Relaxed point defects in BeGeN2 (I-42d)

Each is one defect in a periodic cell, named by the atoms that it adds and removes. Nearby atoms may have rearranged, and its site needn't be the most stable one. Unless it was free, the lattice is the bulk crystal's, which may come from another functional.

N in place of one Be atom (Be23Ge24N49, charge -2, atomic moments summing to 0.7 μB), loosely relaxed in r2SCAN:
96
Lattice="-6.2659 -6.2659 -4.2145 6.2659 -6.2659 -4.2145 4.1772 -4.1772 8.4291" pbc="T T T"
N 1.12 -11.296 -7.131
Be -0.018 -10.383 -6.222
N -1.041 -11.413 -5.254
N 1.032 -9.455 -5.218
Be 2.08 -10.448 -4.21
Ge -0.01 -8.327 -4.189
Ge 4.192 -8.345 -4.218
Be -2.102 -6.27 -4.21
N 3.061 -13.566 -3.187
N 1.131 -11.505 -3.166
N -1.133 -9.404 -3.155
N 3.009 -9.417 -3.188
N -3.048 -7.33 -3.162
N -1.136 -5.227 -3.168
N 3.066 -5.247 -3.159
N 1.135 -7.294 -3.148
N 5.247 -7.477 -3.049
Be 2.091 -12.572 -2.101
Ge 0.003 -10.46 -2.111
Ge 4.15 -10.444 -2.141
Be -2.089 -8.37 -2.106
Be 2.096 -8.357 -2.111
Be 6.24 -8.397 -2.105
Ge -4.142 -6.315 -2.057
Ge 0 -6.256 -2.1
Ge 4.225 -6.3 -2.137
Be -2.081 -4.168 -2.115
Be 2.114 -4.192 -2.124
N 3.137 -11.589 -1.071
N 5.181 -9.353 -1.057
N -3.128 -9.32 -1.055
N 1.046 -9.319 -1.06
N -1.04 -7.403 -1.06
N 1.048 -5.13 -1.051
N -1.042 -3.229 -1.066
N 1.045 -13.487 -1.024
N 3.127 -7.404 -1.041
N 7.306 -7.431 -1.046
N -3.111 -5.133 -1.049
N 3.156 -3.252 -1.045
Ge 2.185 -14.715 -0.002
Be 4.166 -12.544 0.002
Ge 2.096 -10.462 -0.018
Ge 6.213 -10.486 -0.037
Be -0.005 -8.368 0
Be 4.174 -8.368 -0.003
Ge -2.078 -6.272 0.011
Ge 2.094 -6.274 -0.006
Ge 6.262 -6.288 0.002
Be 0.001 -4.17 -0.004
Be 4.18 -4.194 -0.004
Ge 2.063 -2.094 -0.025
N 4.307 -15.747 0.291
N 0.967 -11.488 1.029
N -0.944 -9.405 1.049
N 7.319 -9.429 0.956
N 0.95 -7.32 1.048
N -0.945 -5.216 1.046
N 3.228 -13.548 1.071
N 5.115 -11.519 1.058
N 3.218 -9.417 1.052
N 5.138 -7.333 1.06
N 3.226 -5.237 1.058
N 0.961 -3.154 1.056
Be 8.273 -10.465 1.998
Ge 2.07 -12.536 2.102
Ge 6.262 -12.549 2.115
Be -0.005 -10.473 2.098
Be 4.181 -10.457 2.107
Ge -2.112 -8.419 2.143
Ge 2.084 -8.369 2.098
Ge 6.313 -8.37 2.115
Be -0.009 -6.272 2.095
Be 4.187 -6.284 2.103
Ge 2.091 -4.187 2.107
N 9.058 -9.364 2.799
N -0.932 -11.487 3.045
N 7.295 -11.415 3.147
N 5.231 -9.51 3.148
N -1.048 -7.208 3.149
N 3.134 -7.241 3.145
N 1.04 -5.335 3.142
N 3.117 -11.392 3.169
N 1.039 -9.495 3.163
N 5.219 -5.317 3.155
Be 6.288 -10.447 4.21
Ge 4.19 -8.369 4.2
Ge 0.018 -8.333 4.198
Be 2.102 -6.27 4.204
Be 6.276 -6.293 4.204
Ge 4.182 -4.184 4.223
Be 2.085 -2.112 4.223
N 5.31 -7.341 5.25
N 3.045 -5.251 5.229
N 1.158 -7.283 5.259
Ge 4.192 -6.258 6.324

N in place of one Ge atom (Be24Ge23N49, charge +1), loosely relaxed in r2SCAN:
96
Lattice="-6.2659 -6.2659 -4.2145 6.2659 -6.2659 -4.2145 4.1772 -4.1772 8.4291" pbc="T T T"
N 0.938 -11.482 -7.37
Be 0.054 -10.465 -6.28
N 1.04 -9.478 -5.264
N -0.871 -11.589 -5.073
Be 2.054 -10.473 -4.277
Ge -4.177 -8.352 -4.191
Ge 4.152 -8.372 -4.214
Ge -0.004 -8.335 -4.208
Be -2.101 -6.243 -4.194
Be -2.07 -10.459 -4.143
N 0.935 -11.668 -3.345
N 3.048 -13.582 -3.158
N -1.148 -9.382 -3.158
N 3.003 -9.439 -3.171
N 1.135 -7.288 -3.166
N 5.299 -7.331 -3.156
N -1.125 -5.204 -3.168
N -3.098 -7.291 -3.097
N 3.095 -5.229 -3.096
Ge -0.047 -10.494 -2.159
Be 2.066 -12.601 -2.132
Ge 4.159 -10.464 -2.116
Be 2.069 -8.368 -2.125
Be -2.108 -8.333 -2.088
Be 6.192 -8.338 -2.074
Ge 0.002 -6.245 -2.104
Be -2.084 -4.171 -2.113
Be 2.105 -4.177 -2.082
Ge 4.224 -6.31 -2.047
Ge -4.241 -6.227 -2.047
N 3.095 -11.598 -1.085
N 1.032 -9.364 -1.112
N 5.203 -9.326 -1.059
N -1.043 -7.394 -1.059
N 3.115 -7.412 -1.051
N 1.058 -13.486 -1.039
N -3.172 -9.274 -1.038
N -3.132 -5.127 -1.049
N 1.045 -5.118 -1.038
N -1.049 -3.221 -1.047
N 3.163 -3.237 -1.022
N 7.117 -7.211 -0.861
Be 4.19 -8.335 -0.067
Be 4.17 -12.553 0.007
Be 0.004 -12.527 0.012
Ge 6.255 -10.453 -0.002
Ge 2.091 -10.443 -0.014
Be -0.012 -8.37 -0.022
Ge -2.084 -6.269 -0.002
Ge 2.075 -6.266 0.005
N 6.257 -6.27 0.011
Be -0.011 -4.165 0.015
Be -0.004 -0.012 0.001
Be 8.32 -8.329 0.067
N 5.319 -7.127 0.867
N -0.955 -9.402 1.049
N 3.245 -9.372 1.031
N 7.398 -9.407 1.048
N 0.948 -7.327 1.043
N 3.226 -13.61 1.104
N 0.969 -11.483 1.059
N 5.118 -11.489 1.051
N -0.956 -5.226 1.056
N 3.205 -5.209 1.061
N 0.941 -3.094 1.101
Ge 2.093 -12.527 2.125
Ge 6.263 -12.525 2.103
Be 8.354 -10.45 2.114
Be 0.006 -10.446 2.108
Be 4.183 -10.423 2.1
Ge -2.084 -8.364 2.113
Ge 2.093 -8.355 2.099
Ge 6.31 -8.296 2.058
Be -0.006 -6.276 2.106
Be 4.191 -6.2 2.076
Ge 2.069 -4.165 2.125
N 5.244 -9.429 3.114
N 3.17 -7.214 3.115
N -1.036 -11.404 3.166
N 3.127 -11.378 3.175
N 7.304 -11.396 3.165
N 1.047 -9.484 3.163
N 9.398 -9.495 3.165
N -1.051 -7.227 3.168
N 1.038 -5.319 3.162
N 5.202 -5.31 3.163
Be 6.289 -10.433 4.219
Ge 0.002 -8.356 4.218
Ge 8.366 -8.368 4.238
Ge 4.194 -8.336 4.205
Be 2.096 -6.262 4.206
Ge 4.159 -4.163 4.218
N 1.134 -7.307 5.266
N 5.326 -7.309 5.278
N 3.043 -5.225 5.269
Ge 4.18 -6.268 6.327

N in place of one Ge atom (Be24Ge23N49, charge -1), loosely relaxed in r2SCAN:
96
Lattice="-6.2659 -6.2659 -4.2145 6.2659 -6.2659 -4.2145 4.1772 -4.1772 8.4291" pbc="T T T"
N 0.925 -11.481 -7.349
Be -0.059 -10.429 -6.301
N -1.191 -11.191 -5.401
N 1.042 -9.482 -5.261
Be -2.087 -10.431 -4.258
Be 2.056 -10.475 -4.193
Ge -0.014 -8.362 -4.211
Ge -4.21 -8.316 -4.184
Ge 4.18 -8.341 -4.186
Be -2.118 -6.255 -4.18
Be 6.247 -6.258 -4.19
N -1.15 -9.387 -3.153
N 3.044 -9.389 -3.153
N 1.126 -7.302 -3.167
N -1.133 -5.21 -3.159
N 3.003 -5.226 -3.186
N 3.055 -13.597 -3.146
N 1.242 -11.493 -3.105
N -3.124 -7.28 -3.076
N 5.314 -7.302 -3.129
Ge 0.023 -10.493 -2.183
Be 2.085 -12.531 -2.106
Ge 4.16 -10.457 -2.113
Be 6.209 -8.362 -2.055
Be -2.102 -8.349 -2.094
Be 2.088 -8.347 -2.107
Ge 0 -6.262 -2.106
Ge 4.205 -6.197 -2.067
Be -2.097 -4.181 -2.098
Be 2.083 -4.169 -2.108
Ge -4.296 -6.245 -1.987
N 1.045 -13.491 -1.051
N 1.032 -9.311 -1.071
N 5.216 -9.347 -1.052
N -1.049 -7.395 -1.053
N 3.146 -7.393 -1.057
N 3.148 -11.577 -1.035
N -3.147 -9.307 -1.042
N -3.145 -5.132 -1.035
N 1.039 -5.127 -1.044
N -1.048 -3.218 -1.039
N 3.071 -3.165 -1.043
N 7.178 -7.412 -0.84
Be 4.21 -8.352 -0.056
Be 0.003 -12.526 -0.015
Be 4.172 -12.523 0.003
Ge -2.074 -10.451 -0.018
Ge 6.27 -10.466 0.006
Ge 2.084 -10.431 -0.017
Be -0.001 -8.365 -0.018
N 6.296 -6.561 0.012
Ge -2.099 -6.275 0.005
Ge 2.098 -6.27 -0.009
Be -0.008 -4.175 0.014
Be 8.347 -8.386 0.066
N 5.355 -7.298 0.885
N 3.208 -13.522 1.022
N 0.949 -11.47 1.048
N -0.955 -9.404 1.05
N 3.239 -9.38 1.042
N 0.953 -7.314 1.047
N 3.224 -5.217 1.04
N 5.138 -11.494 1.065
N 7.426 -9.453 1.07
N -0.96 -5.232 1.056
N 0.938 -3.114 1.093
Be 4.242 -6.226 2.027
Ge 2.07 -12.526 2.114
Ge 6.269 -12.539 2.126
Be 8.368 -10.465 2.12
Be -0.005 -10.441 2.105
Be 4.173 -10.439 2.105
Ge -2.084 -8.369 2.123
Ge 2.089 -8.357 2.098
Ge 6.32 -8.366 2.089
Be 0 -6.279 2.107
Ge 2.093 -4.18 2.104
N 5.219 -9.475 3.132
N 3.175 -7.22 3.109
N 5.23 -5.317 3.131
N -1.069 -11.375 3.168
N 3.111 -11.389 3.178
N 7.321 -11.401 3.167
N 1.042 -9.485 3.168
N 9.393 -9.49 3.176
N -1.038 -7.231 3.172
N 1.05 -5.324 3.157
Be 6.265 -10.435 4.21
Ge -0.008 -8.37 4.241
Ge 8.343 -8.354 4.237
Ge 4.185 -8.349 4.203
Be 2.104 -6.269 4.201
N 1.141 -7.312 5.269
N 5.306 -7.302 5.262
N 3.055 -5.231 5.257
Ge 4.177 -6.267 6.327

N in place of one Ge atom (Be24Ge23N49, charge -3), loosely relaxed in r2SCAN:
96
Lattice="-6.2659 -6.2659 -4.2145 6.2659 -6.2659 -4.2145 4.1772 -4.1772 8.4291" pbc="T T T"
Be 0.008 -12.519 -8.397
N 0.951 -11.507 -7.326
Be 0.005 -10.533 -6.208
N 1.054 -9.508 -5.243
Be 2.159 -10.463 -4.174
Ge -0.011 -8.378 -4.205
Ge -4.177 -8.335 -4.189
Ge 4.223 -8.312 -4.208
Be -2.092 -6.275 -4.21
N 3.094 -13.615 -3.152
N -1.14 -9.418 -3.186
N 3.109 -9.319 -3.167
N -3.025 -7.298 -3.167
N 1.129 -7.29 -3.201
N -1.117 -5.212 -3.187
N 3.056 -5.23 -3.151
N 5.338 -7.277 -3.15
N 1.575 -11.364 -3.005
Ge 0.003 -10.759 -2.415
Be 2.173 -12.513 -2.101
Ge 4.136 -10.453 -2.098
Be -2.064 -8.379 -2.125
Be 2.046 -8.388 -2.118
Be 6.3 -8.321 -2.058
Ge -0.006 -6.274 -2.126
Ge 4.188 -6.293 -2.052
Be -2.082 -4.189 -2.113
Be 2.087 -4.177 -2.109
Ge -4.242 -6.334 -1.992
N 1.063 -13.473 -1.072
N -3.087 -9.34 -1.062
N 0.991 -9.338 -1.097
N 5.195 -9.308 -1.052
N 7.379 -7.562 -1.103
N -1.039 -7.402 -1.065
N 3.069 -7.411 -1.067
N -3.09 -5.137 -1.083
N 1.027 -5.135 -1.07
N -1.036 -3.209 -1.067
N 3.104 -3.206 -1.06
N 3.221 -11.603 -0.94
N 5.107 -5.229 -0.867
Ge 2.052 -10.432 -0.062
Be 0.011 -8.4 -0.052
Be 0.009 -12.534 -0.026
Ge -2.029 -10.468 -0.048
Ge 6.237 -10.416 0.015
Be -4.188 -8.334 -0.037
Be 4.148 -8.315 -0.04
Ge -2.097 -6.274 -0.002
Ge 2.056 -6.264 0.004
Be -0.009 -4.179 -0.007
Be 4.115 -4.181 0.03
Be 4.206 -12.549 0.064
N 5.664 -5.924 0.362
N 0.958 -11.494 1.047
N 3.206 -9.389 1.045
N 7.4 -9.385 1.047
N 4.983 -7.14 0.951
N 0.928 -3.15 1.015
N 3.22 -13.634 1.11
N 5.149 -11.495 1.093
N -0.93 -9.427 1.052
N 0.929 -7.314 1.061
N -0.967 -5.223 1.061
N 3.126 -5.198 1.078
Ge 6.261 -8.195 1.951
Ge 2.086 -12.531 2.108
Ge 6.272 -12.543 2.14
Be 0.01 -10.456 2.103
Be 4.178 -10.421 2.092
Be 8.352 -10.42 2.092
Ge -2.057 -8.377 2.104
Ge 2.072 -8.361 2.102
Be -0.016 -6.265 2.126
Be 4.106 -6.235 2.099
Ge 2.043 -4.138 2.129
N 5.245 -9.399 3.079
N 5.228 -5.379 3.141
N -1.048 -11.388 3.165
N 3.145 -11.395 3.152
N 7.329 -11.382 3.152
N 1.038 -9.498 3.171
N 9.41 -9.492 3.165
N -1.027 -7.252 3.196
N 3.087 -7.215 3.173
N 1.015 -5.294 3.183
Be 6.277 -10.411 4.181
Ge 8.346 -8.361 4.205
Ge 4.187 -8.336 4.181
Be 2.072 -6.254 4.223
Ge 0 -8.39 4.266
N 1.137 -7.308 5.283
N 5.317 -7.311 5.261
N 3.059 -5.209 5.254
Ge 4.187 -6.256 6.312

N in place of one Ge atom (Be24Ge23N49, charge -5), loosely relaxed in r2SCAN:
96
Lattice="-6.2659 -6.2659 -4.2145 6.2659 -6.2659 -4.2145 4.1772 -4.1772 8.4291" pbc="T T T"
Be 0.008 -12.475 -8.351
N 0.984 -11.443 -7.339
Be 0.015 -10.324 -6.339
N -1.07 -10.909 -5.356
N 1.117 -9.423 -5.263
Be -2.17 -10.282 -4.346
Be 2.146 -10.412 -4.174
Ge -0.004 -8.414 -4.174
Ge -4.203 -8.292 -4.182
Be -2.096 -6.288 -4.207
Ge 4.254 -8.218 -4.1
Be 2.132 -6.224 -4.135
N 3.096 -13.596 -3.157
N -1.184 -9.444 -3.197
N -3.021 -7.278 -3.17
N 1.126 -7.309 -3.165
N -1.137 -5.214 -3.155
N 1.44 -11.363 -3.113
N 3.123 -9.303 -3.149
N 3.037 -5.211 -3.119
Ge -0.311 -11.211 -3.043
N 5.412 -7.23 -3.023
Be 2.098 -12.475 -2.159
Ge 4.167 -10.414 -2.102
Be -2.055 -8.409 -2.117
Be 2.076 -8.353 -2.053
Ge -0.003 -6.284 -2.115
Be -2.078 -4.153 -2.08
Be 2.102 -4.194 -2.14
Be 6.365 -8.323 -2.044
Ge -4.222 -6.287 -2
Ge 4.632 -6.31 -1.502
N 1.063 -13.496 -1.088
N -3.074 -9.355 -1.065
N 7.461 -7.563 -1.129
N -1.051 -7.396 -1.057
N -3.078 -5.103 -1.072
N 1.018 -5.14 -1.06
N 3.018 -3.129 -1.097
N 3.181 -11.556 -1.029
N 5.218 -9.307 -1.022
N 1.079 -9.173 -1.015
N 3.154 -7.405 -1.003
N -1.037 -3.15 -1.016
Ge -1.963 -10.501 -0.134
Ge 1.967 -10.422 -0.122
Be 0.04 -8.389 -0.053
Be 4.175 -12.491 -0.017
Ge 6.274 -10.41 0.02
Be -4.162 -8.323 -0.034
Ge -2.09 -6.258 -0.003
Ge 2.072 -6.288 -0.012
Be 0.002 -4.166 -0.006
Be 4.068 -8.476 0.076
N 5.368 -6.515 0.322
N 3.23 -13.485 0.961
N 0.911 -11.502 1.014
N -0.934 -9.431 1.028
N 3.148 -5.215 1.045
N 0.945 -3.155 1.022
N 5.172 -11.476 1.077
N 3.151 -9.517 1.086
N 7.431 -9.395 1.068
N 0.93 -7.282 1.092
N -0.955 -5.208 1.06
N 4.874 -7.515 1.191
Ge 2.075 -12.526 2.071
Be -0.013 -10.454 2.087
Be 4.154 -10.473 2.125
Be 8.404 -10.404 2.106
Ge -2.061 -8.377 2.097
Ge 2.057 -8.396 2.078
Ge 6.26 -8.36 2.104
Be 0.007 -6.252 2.121
Ge 2.081 -4.153 2.104
Ge 6.324 -12.475 2.156
Be 4.042 -6.368 2.16
N 5.206 -5.452 3.019
N -1.074 -11.353 3.177
N 3.133 -11.429 3.169
N 7.384 -11.34 3.186
N 1.025 -9.503 3.168
N 5.214 -9.512 3.183
N 9.426 -9.47 3.186
N 3.03 -7.267 3.21
N -1.018 -7.225 3.161
N 1.038 -5.285 3.18
Be 6.257 -6.279 4.116
Ge 4.171 -8.363 4.208
Ge 0.019 -8.347 4.244
Be 2.084 -6.251 4.232
Ge 8.321 -8.388 4.274
N 3.088 -5.19 5.227
N 1.152 -7.278 5.289
N 5.281 -7.3 5.252
Ge 4.18 -6.236 6.314

N in place of one Ge atom (Be24Ge23N49, charge -2, atomic moments summing to 0.8 μB), loosely relaxed in r2SCAN:
96
Lattice="-6.2659 -6.2659 -4.2145 6.2659 -6.2659 -4.2145 4.1772 -4.1772 8.4291" pbc="T T T"
Be 0.006 -12.529 -8.406
N 0.948 -11.511 -7.333
Be 0.034 -10.518 -6.226
N 1.055 -9.506 -5.249
Be 2.067 -14.591 -4.258
Be 2.129 -10.482 -4.192
Ge -0.004 -8.372 -4.21
Ge -4.171 -8.341 -4.192
Ge 4.201 -8.341 -4.213
Be -2.091 -6.273 -4.209
N 3.082 -13.604 -3.157
N -1.131 -9.411 -3.173
N 3.083 -9.361 -3.163
N -3.026 -7.298 -3.167
N 1.134 -7.292 -3.197
N 5.326 -7.301 -3.161
N -1.114 -5.212 -3.188
N 1.423 -11.432 -3.079
N 3.071 -5.234 -3.139
Ge 0.031 -10.625 -2.28
Be 2.149 -12.516 -2.118
Ge 4.165 -10.453 -2.105
Be -2.072 -8.367 -2.122
Be 2.055 -8.382 -2.122
Be 6.305 -8.324 -2.062
Ge -0.003 -6.271 -2.126
Ge 4.193 -6.321 -2.063
Be -2.086 -4.193 -2.115
Be 2.095 -4.18 -2.105
Ge -4.243 -6.338 -2.001
N 1.069 -13.468 -1.063
N -3.096 -9.334 -1.064
N 1.003 -9.34 -1.088
N 5.204 -9.311 -1.054
N 7.352 -7.533 -1.089
N -1.037 -7.4 -1.064
N 3.074 -7.417 -1.065
N -3.103 -5.14 -1.079
N 1.033 -5.135 -1.071
N -1.039 -3.219 -1.067
N 3.125 -3.217 -1.054
N 3.194 -11.593 -0.986
N 5.155 -5.276 -0.854
Be 4.158 -8.322 -0.057
Be 0.013 -12.529 -0.016
Be 4.2 -12.549 0.041
Ge -2.052 -10.46 -0.032
Ge 2.075 -10.432 -0.04
Ge 6.247 -10.421 0.013
Be 0.001 -8.389 -0.038
Ge -2.095 -6.272 -0.004
Ge 2.054 -6.266 0.003
Be -0.003 -4.179 -0.009
Be 4.128 -4.172 0.047
N 5.555 -5.868 0.413
N 5.045 -7.149 0.921
N 3.22 -9.379 1.043
N 7.398 -9.381 1.048
N 0.935 -3.15 1.017
N 3.225 -13.631 1.109
N 0.968 -11.489 1.05
N 5.142 -11.493 1.079
N -0.938 -9.421 1.052
N 0.933 -7.32 1.057
N -0.956 -5.227 1.055
N 3.136 -5.203 1.074
Ge 6.285 -8.202 1.977
Ge 2.093 -12.532 2.111
Ge 6.27 -12.544 2.126
Be 0.009 -10.453 2.105
Be 4.187 -10.42 2.093
Be 8.351 -10.424 2.096
Ge -2.069 -8.37 2.103
Ge 2.075 -8.358 2.105
Be -0.013 -6.27 2.122
Be 4.118 -6.224 2.107
Ge 2.046 -4.142 2.128
N 5.252 -9.396 3.079
N 5.23 -5.355 3.148
N -1.042 -11.394 3.163
N 3.15 -11.392 3.153
N 7.322 -11.392 3.153
N 1.041 -9.496 3.168
N 9.406 -9.494 3.162
N -1.033 -7.248 3.189
N 3.107 -7.213 3.161
N 1.02 -5.299 3.18
Be 6.285 -10.417 4.185
Ge 8.355 -8.362 4.211
Ge 4.194 -8.335 4.185
Be 2.076 -6.256 4.22
Ge -0.004 -8.389 4.257
N 1.136 -7.313 5.275
N 5.324 -7.309 5.263
N 3.053 -5.215 5.26
Ge 4.186 -6.262 6.316

N in place of one Ge atom (Be24Ge23N49, charge -4, atomic moments summing to 0.7 μB), loosely relaxed in r2SCAN:
96
Lattice="-6.2659 -6.2659 -4.2145 6.2659 -6.2659 -4.2145 4.1772 -4.1772 8.4291" pbc="T T T"
Be 0.017 -12.497 -8.401
N 0.972 -11.473 -7.359
Be -0.008 -10.422 -6.312
N -1.164 -11.093 -5.43
N 1.081 -9.469 -5.264
Be 2.078 -14.578 -4.25
Be 2.137 -10.439 -4.185
Ge -0.003 -8.415 -4.184
Ge -4.19 -8.314 -4.186
Ge 4.236 -8.286 -4.182
Be -2.091 -6.293 -4.206
Be 2.099 -6.26 -4.196
N 3.088 -13.592 -3.155
N -1.158 -9.466 -3.195
N 3.113 -9.314 -3.166
N -3.018 -7.293 -3.17
N 1.131 -7.318 -3.173
N -1.13 -5.226 -3.159
N 3.036 -5.234 -3.174
N 1.482 -11.36 -3.066
N 5.361 -7.251 -3.138
Ge -0.209 -11.049 -2.654
Be 2.134 -12.483 -2.134
Ge 4.163 -10.416 -2.106
Be -2.06 -8.403 -2.122
Be 2.073 -8.374 -2.072
Ge -0.001 -6.294 -2.114
Be -2.085 -4.179 -2.098
Be 2.085 -4.182 -2.122
Be 6.315 -8.296 -2.049
Ge -4.243 -6.306 -2.007
Ge 4.287 -6.183 -2.01
N 1.053 -13.481 -1.067
N -3.081 -9.345 -1.057
N 7.425 -7.566 -1.133
N -1.046 -7.404 -1.057
N 1.036 -5.15 -1.066
N -3.095 -5.119 -1.08
N -1.032 -3.195 -1.055
N 3.048 -3.163 -1.086
N 3.199 -11.558 -1.006
N 5.214 -9.29 -1.038
N 1.064 -9.221 -1.036
N 3.176 -7.362 -1.04
Ge -2.011 -10.46 -0.05
Ge 2.013 -10.41 -0.09
Be 0.042 -8.388 -0.05
Be 4.139 -4.141 -0.103
Ge 2.086 -14.611 0.013
Be 4.19 -12.491 -0.001
Ge 6.262 -10.401 0.012
Be 4.144 -8.37 0.031
Ge -2.096 -6.261 -0.008
Ge 2.093 -6.278 0.002
Be 0.006 -4.18 -0.01
N 5.628 -6.373 0.526
N 3.234 -13.504 0.986
N 0.941 -11.489 1.037
N 0.94 -3.158 1.014
N 5.159 -11.474 1.072
N -0.929 -9.411 1.054
N 3.194 -9.447 1.071
N 7.407 -9.382 1.071
N 0.944 -7.285 1.081
N -0.958 -5.212 1.054
N 3.179 -5.222 1.069
N 4.926 -7.4 1.228
Ge 2.084 -12.531 2.089
Ge 6.284 -12.509 2.136
Be 0.005 -10.451 2.097
Be 4.164 -10.455 2.114
Be 8.375 -10.414 2.104
Ge -2.059 -8.359 2.102
Ge 2.068 -8.38 2.089
Ge 6.259 -8.341 2.11
Be 0.005 -6.248 2.118
Ge 2.08 -4.146 2.106
Be 4.058 -6.326 2.202
N -1.057 -11.37 3.164
N 3.142 -11.426 3.168
N 7.347 -11.37 3.161
N 1.038 -9.502 3.167
N 5.22 -9.503 3.175
N 9.415 -9.47 3.169
N -1.016 -7.223 3.168
N 3.038 -7.25 3.224
N 5.197 -5.41 3.159
N 1.035 -5.279 3.18
Ge 0.012 -8.362 4.241
Ge 4.167 -8.364 4.209
Be 2.067 -6.251 4.24
Be 6.265 -6.27 4.19
N 1.138 -7.294 5.287
N 5.297 -7.319 5.261
N 3.065 -5.198 5.257
Ge 4.187 -6.247 6.314

Be in place of one N atom (Be25Ge24N47, charge +1), loosely relaxed in r2SCAN:
96
Lattice="-6.2659 -6.2659 -4.2145 6.2659 -6.2659 -4.2145 4.1772 -4.1772 8.4291" pbc="T T T"
Be -0.14 -10.294 -6.133
N -0.948 -11.534 -5.34
N 1.043 -9.486 -5.272
Be 2.079 -10.458 -4.235
Be -2.129 -10.401 -4.167
Ge 4.166 -8.396 -4.21
Ge -4.183 -8.328 -4.184
Ge 0.004 -8.327 -4.204
Be 2.07 -6.271 -4.21
N 3.026 -13.577 -3.167
N -1.137 -9.391 -3.179
N -3.044 -7.236 -3.213
N -1.13 -5.2 -3.171
N 3.014 -5.202 -3.163
N 1.138 -11.48 -3.136
N 3.039 -9.413 -3.147
N 1.138 -7.308 -3.146
N 5.306 -7.282 -3.131
Ge -4.175 -5.849 -2.531
Be 2.093 -12.55 -2.089
Ge 4.153 -10.509 -2.108
Ge -0.006 -10.423 -2.097
Be 2.072 -8.371 -2.095
Be -2.131 -8.291 -2.118
Be 6.444 -6.501 -2.092
Ge 4.055 -6.272 -2.103
Ge -0.015 -6.25 -2.111
Be 2.065 -4.153 -2.099
Be -2.058 -4.124 -2.118
Be 6.256 -8.549 -2.016
N -3.138 -9.284 -1.07
N -1.061 -7.388 -1.074
N -3.159 -5.068 -1.115
N 1.043 -5.122 -1.062
N 1.044 -13.504 -1.045
N 3.124 -11.623 -1.032
N 5.177 -9.383 -1.045
N 1.044 -9.305 -1.048
N 7.145 -7.502 -0.979
N 3.111 -7.413 -1.034
N -1.012 -3.199 -1.043
N 3.128 -3.217 -1.039
Ge -2.161 -6.263 -0.069
Ge 2.089 -14.618 0.013
Be 4.209 -12.556 0.02
Be -0.001 -12.525 -0.005
Ge 6.267 -10.47 0.008
Ge -2.077 -10.398 -0.007
Ge 2.095 -10.449 -0.004
Be 4.178 -8.386 0.006
Be -0.003 -8.331 -0.006
Be 8.313 -8.345 -0.029
Ge 2.07 -6.248 0.007
Be -0.004 -4.188 -0.003
Ge 6.28 -6.345 0.153
N 0.956 -11.493 1.046
N -0.94 -9.37 1.049
N 3.248 -9.41 1.028
N 0.957 -7.293 1.042
N -0.991 -5.246 1.016
N 3.237 -5.217 1.043
N 3.233 -13.61 1.095
N 5.138 -11.504 1.067
N 7.392 -9.427 1.075
N 5.086 -7.342 1.127
N 0.949 -3.146 1.056
Ge 2.074 -12.513 2.119
Ge 6.297 -12.525 2.099
Be 4.184 -10.45 2.097
Be 0.029 -10.405 2.086
Be 8.356 -10.448 2.099
Ge 6.26 -8.395 2.137
Ge -2.06 -8.324 2.105
Ge 2.134 -8.329 2.057
Be 0.001 -6.27 2.098
Be 4.173 -6.262 2.137
Ge 2.102 -4.171 2.107
N 3.153 -11.398 3.143
N 1.125 -9.472 3.064
N 1.052 -5.301 3.142
N -1.042 -11.379 3.158
N 7.325 -11.398 3.196
N 5.211 -9.511 3.179
N 9.427 -9.47 3.184
N -1.008 -7.234 3.193
N 3.141 -7.201 3.157
N 5.221 -5.292 3.164
Be 2.116 -10.423 4.159
Ge 0.161 -8.344 4.226
Ge 4.176 -8.342 4.207
Be 2.122 -6.214 4.202
N 5.316 -7.299 5.262
N 1.24 -7.191 5.263
N 3.072 -5.175 5.266
Ge 4.185 -6.253 6.293
Be 4.043 -4.329 8.247
